Relaxed surfaces of Ag2CuSbSe4 (I-42m)

Miller indices refer to the conventional cell with roughly a = 5.8 Å, c = 12.5 Å. A slab's termination, or an adsorbate's site, needn't be the most stable one. Unless it was free, the lattice is the bulk crystal's, which may come from another functional.

A (001) slab with OH added as an adsorbate (4 Ag, 2 Cu, 1 H, 1 O, 2 Sb and 8 Se atoms), relaxed in RPBE with the first 11 atoms held:
18
Lattice="5.9176 0 0 0 5.9176 0 0 0 27.0949" pbc="T T F"
Ag 0 2.959 7.175
Se 4.216 1.22 7.636
Se 1.702 4.698 7.636
Cu 0 0 9.046
Sb 2.959 2.959 9.159
Se 1.326 1.479 10.604
Se 4.592 4.438 10.604
Ag 2.959 0 12.106
Ag 0 2.959 12.489
Se 4.285 1.48 13.991
Se 1.633 4.438 13.991
Sb 0.226 0.222 15.47
Cu 3.108 3.104 15.56
Se 4.755 4.447 16.864
Se 1.644 2.324 17.403
Ag 3.251 0.423 17.525
O 2.029 3.46 18.872
H 1.176 3.916 19.008

A (001) slab (4 Ag, 2 Cu, 2 Sb and 8 Se atoms), relaxed in RPBE with the first 11 atoms held:
16
Lattice="5.9176 0 0 0 5.9176 0 0 0 27.0949" pbc="T T F"
Ag 0 2.959 7.175
Se 4.216 1.22 7.636
Se 1.702 4.698 7.636
Cu 0 0 9.046
Sb 2.959 2.959 9.159
Se 1.326 1.479 10.604
Se 4.592 4.438 10.604
Ag 2.959 0 12.106
Ag 0 2.959 12.489
Se 4.285 1.48 13.991
Se 1.633 4.438 13.991
Sb 5.914 5.915 15.435
Cu 2.949 2.949 15.552
Se 1.25 1.736 16.962
Se 4.657 4.179 16.954
Ag 2.967 0.012 17.412

A (001) slab with H added as an adsorbate (4 Ag, 2 Cu, 1 H, 2 Sb and 8 Se atoms), relaxed in RPBE with the first 11 atoms held:
17
Lattice="5.9176 0 0 0 5.9176 0 0 0 27.0949" pbc="T T F"
Ag 0 2.959 7.175
Se 4.216 1.22 7.636
Se 1.702 4.698 7.636
Cu 0 0 9.046
Sb 2.959 2.959 9.159
Se 1.326 1.479 10.604
Se 4.592 4.438 10.604
Ag 2.959 0 12.106
Ag 0 2.959 12.489
Se 4.285 1.48 13.991
Se 1.633 4.438 13.991
Sb 0.252 0.235 15.448
Cu 3.128 3.074 15.608
Se 4.786 4.439 16.807
Ag 3.335 0.464 17.439
Se 1.955 2.519 17.771
H 2.882 3.183 18.729

A (102) slab (8 Ag, 4 Cu, 4 Sb and 16 Se atoms), relaxed in RPBE with the first 16 atoms held:
32
Lattice="5.9176 0 0 0 17.356 0 0 0 21.1428" pbc="T T F"
Se 4.371 10.811 9.364
Cu 0 0 9.489
Se 4.505 2.042 9.462
Ag 0 4.339 9.489
Sb 0 8.678 9.489
Ag 0 13.017 9.489
Se 4.505 15.314 9.517
Se 4.371 6.545 9.614
Se 1.413 0.116 11.528
Se 1.546 8.702 11.626
Ag 2.959 2.321 11.654
Se 1.546 4.618 11.681
Cu 2.959 6.66 11.654
Ag 2.959 10.999 11.654
Sb 2.959 15.338 11.654
Se 1.413 13.205 11.779
Sb 3.077 1.952 7.201
Se 1.467 3.979 7.236
Se 1.388 8.647 7.32
Se 1.259 0.071 7.393
Se 1.654 12.777 7.41
Ag 2.509 6.269 7.723
Cu 2.48 10.691 7.938
Ag 2.407 15.154 7.857
Cu 5.438 13.325 13.204
Ag 5.366 8.862 13.285
Ag 5.468 0.391 13.42
Se 4.218 6.589 13.75
Se 4.612 11.239 13.733
Se 4.347 15.37 13.823
Se 4.425 2.681 13.907
Sb 0.118 4.708 13.942

A (102) slab (8 Ag, 4 Cu, 4 Sb and 16 Se atoms), relaxed in RPBE with the first 16 atoms held:
32
Lattice="5.9176 0 0 0 17.356 0 0 0 21.1428" pbc="T T F"
Sb 3.077 1.952 5.951
Se 1.467 3.979 5.986
Se 1.259 0.071 6.143
Se 1.388 8.647 6.07
Se 1.654 12.777 6.16
Ag 2.509 6.269 6.473
Ag 2.407 15.154 6.607
Cu 2.48 10.691 6.688
Se 4.371 10.811 8.114
Cu 0 0 8.239
Se 4.505 2.042 8.212
Ag 0 4.339 8.239
Sb 0 8.678 8.239
Ag 0 13.017 8.239
Se 4.505 15.314 8.267
Se 4.371 6.545 8.364
Se 1.468 0.146 10.239
Se 1.518 4.599 10.401
Cu 2.962 6.568 10.417
Se 1.633 8.661 10.384
Sb 2.868 15.278 10.377
Ag 3.068 2.386 10.494
Se 1.381 13.054 10.608
Ag 3.237 10.894 10.668
Ag 5.471 8.829 12.046
Cu 5.411 13.294 12
Ag 5.482 0.352 12.085
Se 4.256 6.572 12.489
Se 4.294 15.351 12.517
Se 4.486 2.644 12.739
Sb 0.152 4.697 12.704
Se 4.802 11.187 12.728

A (102) slab with H added as an adsorbate (16 Ag, 8 Cu, 1 H, 8 Sb and 32 Se atoms), relaxed in RPBE with the first 32 atoms held:
65
Lattice="11.8351 0 0 0 17.356 0 0 0 21.1428" pbc="T T F"
Sb 3.077 1.952 5.951
Sb 8.995 1.952 5.951
Se 1.467 3.979 5.986
Se 7.384 3.979 5.986
Se 1.259 0.071 6.143
Se 7.177 0.071 6.143
Se 1.388 8.647 6.07
Se 7.305 8.647 6.07
Se 1.654 12.777 6.16
Se 7.571 12.777 6.16
Ag 2.509 6.269 6.473
Ag 8.427 6.269 6.473
Ag 2.407 15.154 6.607
Ag 8.324 15.154 6.607
Cu 2.48 10.691 6.688
Cu 8.397 10.691 6.688
Se 4.371 10.811 8.114
Se 10.289 10.811 8.114
Cu 0 0 8.239
Cu 5.918 0 8.239
Se 4.505 2.042 8.212
Se 10.423 2.042 8.212
Ag 0 4.339 8.239
Ag 5.918 4.339 8.239
Sb 0 8.678 8.239
Sb 5.918 8.678 8.239
Ag 0 13.017 8.239
Ag 5.918 13.017 8.239
Se 4.505 15.314 8.267
Se 10.423 15.314 8.267
Se 4.371 6.545 8.364
Se 10.289 6.545 8.364
Se 1.472 0.122 10.24
Se 7.381 0.159 10.24
Se 1.524 4.575 10.393
Se 7.395 4.62 10.425
Cu 2.976 6.549 10.43
Cu 8.859 6.576 10.417
Se 1.609 8.615 10.406
Se 7.557 8.714 10.354
Sb 2.884 15.261 10.399
Sb 8.822 15.324 10.386
Ag 3.065 2.362 10.495
Ag 8.966 2.424 10.489
Se 7.418 13.108 10.534
Ag 3.115 10.882 10.572
Se 1.376 13.054 10.622
Ag 9.256 10.919 10.704
Cu 5.545 13.429 11.933
Ag 5.511 8.587 12.021
Cu 11.324 13.27 12.033
Ag 5.487 0.287 12.101
Ag 11.426 0.342 12.099
Ag 11.355 8.817 12.067
Se 10.162 6.546 12.479
Se 10.229 15.346 12.538
Se 4.129 6.495 12.589
Se 4.9 11.176 12.579
Se 4.255 15.316 12.581
Se 4.473 2.582 12.748
Se 10.408 2.628 12.727
Sb 0.154 4.682 12.695
Sb 6.01 4.667 12.728
Se 10.747 11.172 12.814
H 3.831 11.343 13.596

A (323) slab (14 Ag, 7 Cu, 7 Sb and 28 Se atoms), relaxed in r2SCAN+rVV10 with the first 22 atoms held:
56
Lattice="10.9589 0 0 -5.5608 12.4957 0 0 0 24.5496" pbc="T T F"
Cu 0.937 10.51 10.324
Se 3.014 1.89 10.565
Ag -3.055 11.824 10.694
Se -0.746 3.098 10.935
Sb 9.472 0.642 11.064
Se 6.064 4.485 11.117
Ag 5.479 1.956 11.433
Se 2.077 5.592 11.637
Cu 1.487 3.27 11.803
Se -1.997 7.145 12.044
Ag 8.453 4.584 12.173
Se 5.202 8.353 12.414
Sb 4.461 5.898 12.543
Se 1.053 9.74 12.596
Ag 0.469 7.211 12.912
Se -2.934 10.848 13.116
Cu -3.524 8.525 13.282
Se 3.951 12.4 13.523
Ag 3.443 9.839 13.652
Se 5.752 1.113 13.893
Sb -0.55 11.153 14.022
Se 1.603 2.5 14.075
Se 0.949 2.67 7.231
Se 7.613 4.486 7.413
Sb 3.352 2.826 8.123
Se 3.741 5.344 8.132
Ag -1.037 4.018 8.412
Se -0.279 6.534 8.429
Cu 0.589 0.828 8.489
Se 6.615 7.766 8.645
Ag 7.197 2.537 8.839
Cu 6.015 5.441 8.813
Se 2.313 9.421 8.752
Ag 2.105 7.039 9.447
Se -1.279 10.382 9.354
Sb -2.011 7.978 9.608
Se 5.424 11.527 9.745
Ag 4.452 8.834 9.945
Se 7.114 0.356 10.097
Ag -4.483 12.423 14.436
Ag 4.062 2.832 14.57
Se 8.622 3.552 14.655
Cu 8.057 1.168 14.929
Se 4.688 5.264 15.03
Ag 7.375 5.706 15.128
Se 0.631 6.183 15.381
Cu 2.907 6.668 15.562
Se -3.58 8.205 15.669
Sb 0.019 3.675 15.768
Ag -0.954 8.079 15.905
Se 3.274 8.892 16.176
Ag 1.98 11.225 16.343
Se -0.49 10.58 16.454
Se -5.218 11.917 16.896
Se 9.16 0.51 17.045
Sb 5.564 9.238 17.239

A (323) slab (14 Ag, 7 Cu, 7 Sb and 28 Se atoms), relaxed in r2SCAN+rVV10 with the first 21 atoms held:
56
Lattice="10.9589 0 0 -5.5608 12.4957 0 0 0 24.5121" pbc="T T F"
Se -1.296 10.338 10.528
Sb -2.037 7.883 10.656
Se 5.514 11.725 10.71
Ag 4.93 9.197 11.026
Se 7.088 0.337 11.23
Cu 0.937 10.51 11.396
Se 3.014 1.89 11.637
Ag -3.055 11.824 11.766
Se -0.746 3.098 12.007
Sb 9.472 0.642 12.135
Se 6.064 4.485 12.189
Ag 5.479 1.956 12.505
Se 2.077 5.592 12.709
Cu 1.487 3.27 12.875
Se -1.997 7.145 13.116
Ag 8.453 4.584 13.245
Se 5.202 8.353 13.486
Sb 4.461 5.898 13.615
Se 1.053 9.74 13.668
Ag 0.469 7.211 13.984
Se -2.934 10.848 14.188
Se -4.447 11.277 6.854
Se 3.135 12.345 7.665
Sb 3.371 9.853 7.836
Se 4.414 1.024 7.916
Se 0.655 2.454 8.173
Ag 6.17 9.412 8.393
Cu 0.011 0.164 8.453
Ag -2.602 11.411 8.577
Se 7.504 3.781 8.718
Ag 6.83 1.356 8.828
Se 3.748 5.02 8.839
Sb 2.955 2.632 9.176
Se -0.433 6.465 9.354
Ag -1.056 3.93 9.509
Cu 5.89 4.939 9.846
Se 6.553 7.364 9.791
Se 2.437 9.129 10.117
Ag 2.077 6.506 10.199
Cu -3.543 8.45 14.471
Se 3.817 12.265 14.567
Ag 0.949 0.081 14.918
Se 5.786 1 14.987
Ag 3.244 9.441 15.03
Cu 8.094 1.656 15.18
Se 1.453 2.599 15.156
Sb -0.541 10.997 15.304
Ag 3.991 2.727 15.35
Se 8.639 3.854 15.83
Ag 7.265 6.044 15.926
Se 4.678 5.145 16.028
Se 0.793 6.522 16.498
Cu 3.103 6.92 16.525
Sb 0.13 4.054 16.841
Se 6.804 8.415 16.789
Se 4.459 8.701 17.201

A (111) slab (12 Ag, 6 Cu, 6 Sb and 24 Se atoms), relaxed in r2SCAN+rVV10 with the first 20 atoms held:
48
Lattice="8.0736 0 0 -4.0368 13.0678 0 0 0 25.4058" pbc="T T F"
Ag 2.018 2.332 10.527
Ag 6.055 2.332 10.527
Se -1.916 10.443 11.039
Se 1.916 10.443 11.039
Cu 0 11.821 11.487
Sb 4.037 11.821 11.487
Se 4.037 6.696 11.837
Se 0 6.633 12.032
Ag -2.018 8.242 12.447
Ag 2.018 8.242 12.447
Se 1.916 3.286 12.959
Se 6.158 3.286 12.959
Cu 0 4.663 13.407
Sb 4.037 4.663 13.407
Se 0 12.607 13.757
Se 4.037 12.543 13.951
Ag 2.018 1.085 14.366
Ag 6.055 1.085 14.366
Se -2.121 9.196 14.879
Se 2.121 9.196 14.879
Se -1.978 11.673 7.146
Se 1.978 11.673 7.146
Sb 4.037 0.208 7.601
Cu 4.037 12.386 8.011
Se 0 8.014 8.136
Se 4.037 7.841 8.482
Ag -2.122 9.485 8.549
Ag 2.122 9.485 8.549
Se 2.065 4.53 9.016
Se 6.009 4.53 9.016
Cu 4.037 5.81 9.566
Sb 0 5.909 9.562
Se 0 0.767 9.91
Se 4.037 0.713 10.169
Sb 0 10.601 15.337
Cu 4.037 10.646 15.474
Se 0 5.24 15.724
Ag -1.958 6.863 15.751
Ag 1.958 6.863 15.751
Se 4.037 5.32 15.953
Cu 4.037 3.098 16.671
Se 2.019 1.951 16.913
Se 6.055 1.951 16.913
Ag -2.546 12.549 17.289
Ag 2.546 12.549 17.289
Sb 0 3.45 17.583
Se 0 11.589 17.61
Se 4.037 10.63 17.815

A (215) slab (12 Ag, 6 Cu, 6 Sb and 24 Se atoms), relaxed in r2SCAN+rVV10 with the first 18 atoms held:
48
Lattice="10.9589 0 0 -3.5239 10.3769 0 0 0 24.7656" pbc="T T F"
Cu 3.524 5.327 10.442
Se 8.495 1.1 10.762
Ag 6.029 1.962 10.887
Se 7.395 8.09 10.966
Sb 5.011 8.973 11.332
Se -1.053 4.561 11.607
Ag 7.516 5.607 11.777
Se 1.296 1.387 11.992
Cu 10.022 2.242 12.223
Se 0.51 8.391 12.543
Se 2.934 5.005 12.747
Ag -1.956 9.253 12.668
Sb 0.55 5.888 13.113
Se 5.445 1.475 13.388
Ag 3.055 2.522 13.558
Se 4.27 8.679 13.773
Cu 2.037 9.533 14.004
Se 7.008 5.306 14.324
Se 6.894 7.067 7.027
Se 9.121 4.114 7.727
Sb 6.627 4.596 7.724
Se -0.635 7.639 7.878
Se 0.723 0.332 7.967
Ag 4.826 7.507 8.242
Ag 9.702 1.821 8.6
Cu -2.732 8.352 8.638
Se 2.085 4.13 8.923
Ag -0.455 5.647 9.345
Se 4.397 0.582 9.391
Sb 2.14 1.69 9.568
Se 3.157 7.725 10.015
Ag 0.323 8.415 10
Se 5.782 4.485 10.226
Se 9.467 1.94 14.52
Ag 4.377 6.061 14.772
Ag 6.338 9.782 14.773
Sb 7.067 2.785 14.903
Cu -2.176 6.487 15.196
Se -2.368 8.816 15.273
Se -0.046 5.652 15.624
Ag 0.452 3.128 15.656
Se 2.66 2.104 16.193
Se 1.62 9.484 16.345
Ag 2.054 7.005 16.418
Cu 4.465 3.457 16.869
Sb -0.782 9.983 17.016
Se 6.507 2.426 17.265
Se 3.909 5.612 17.261
